Relaxed crystal structures

Li2YGa (Fm-3m), relaxed in PBE:
{"group": "Fm-3m", "cell": {"a": 6.607}, "sites": [["Y", "4a", 0, 0, 0], ["Ga", "4b", 0.5, 0.5, 0.5], ["Li", "8c", 0.25, 0.25, 0.25]]}

Li3Y3GaAl2 (P-62m), relaxed in PBE:
{"group": "P-62m", "cell": {"a": 6.972, "c": 4.713}, "sites": [["Y", "3f", 0.5752, 0, 0], ["Li", "3g", 0.2256, 0, 0.5], ["Al", "2d", "1/3", "2/3", 0.5], ["Ga", "1a", 0, 0, 0]]}

Li2YGa (Pmma), relaxed in PBE:
{"group": "Pmma", "cell": {"a": 4.067, "b": 4.422, "c": 10.081}, "sites": [["Y", "2e", 0.25, 0, 0.1341], ["Ga", "2f", 0.25, 0.5, 0.9057], ["Li", "2f", 0.25, 0.5, 0.3724], ["Li", "2e", 0.25, 0, 0.5989]]}

Li2YGa (Pmma), relaxed in PBE:
{"group": "Pmma", "cell": {"a": 4.858, "b": 3.47, "c": 10.114}, "sites": [["Y", "2e", 0.25, 0, 0.1176], ["Ga", "2f", 0.25, 0.5, 0.8304], ["Li", "2f", 0.25, 0.5, 0.3814], ["Li", "2e", 0.25, 0, 0.6271]]}

Li2YGa (Pmma), relaxed in PBE:
{"group": "Pmma", "cell": {"a": 4.031, "b": 4.354, "c": 19.803}, "sites": [["Y", "2e", 0.25, 0, 0.0779], ["Ga", "2f", 0.25, 0.5, 0.9584], ["Y", "2f", 0.25, 0.5, 0.8035], ["Ga", "2e", 0.25, 0, 0.2343], ["Li", "2f", 0.25, 0.5, 0.3288], ["Li", "2e", 0.25, 0, 0.67], ["Li", "2e", 0.25, 0, 0.4413], ["Li", "2f", 0.25, 0.5, 0.5537]]}

Li4Y2GaSi (Pmma), relaxed in PBE:
{"group": "Pmma", "cell": {"a": 3.815, "b": 4.405, "c": 20.019}, "sites": [["Y", "2e", 0.25, 0, 0.074], ["Si", "2f", 0.25, 0.5, 0.9604], ["Y", "2f", 0.25, 0.5, 0.8104], ["Ga", "2e", 0.25, 0, 0.2297], ["Li", "2f", 0.25, 0.5, 0.323], ["Li", "2e", 0.25, 0, 0.673], ["Li", "2e", 0.25, 0, 0.4416], ["Li", "2f", 0.25, 0.5, 0.5572]]}

Li4Y2GaSi (Pmma), relaxed in PBE:
{"group": "Pmma", "cell": {"a": 4.135, "b": 4.233, "c": 19.038}, "sites": [["Y", "2e", 0.25, 0, 0.0811], ["Ga", "2f", 0.25, 0.5, 0.9571], ["Y", "2f", 0.25, 0.5, 0.7957], ["Si", "2e", 0.25, 0, 0.2385], ["Li", "2f", 0.25, 0.5, 0.3293], ["Li", "2e", 0.25, 0, 0.6711], ["Li", "2e", 0.25, 0, 0.4385], ["Li", "2f", 0.25, 0.5, 0.5526]]}
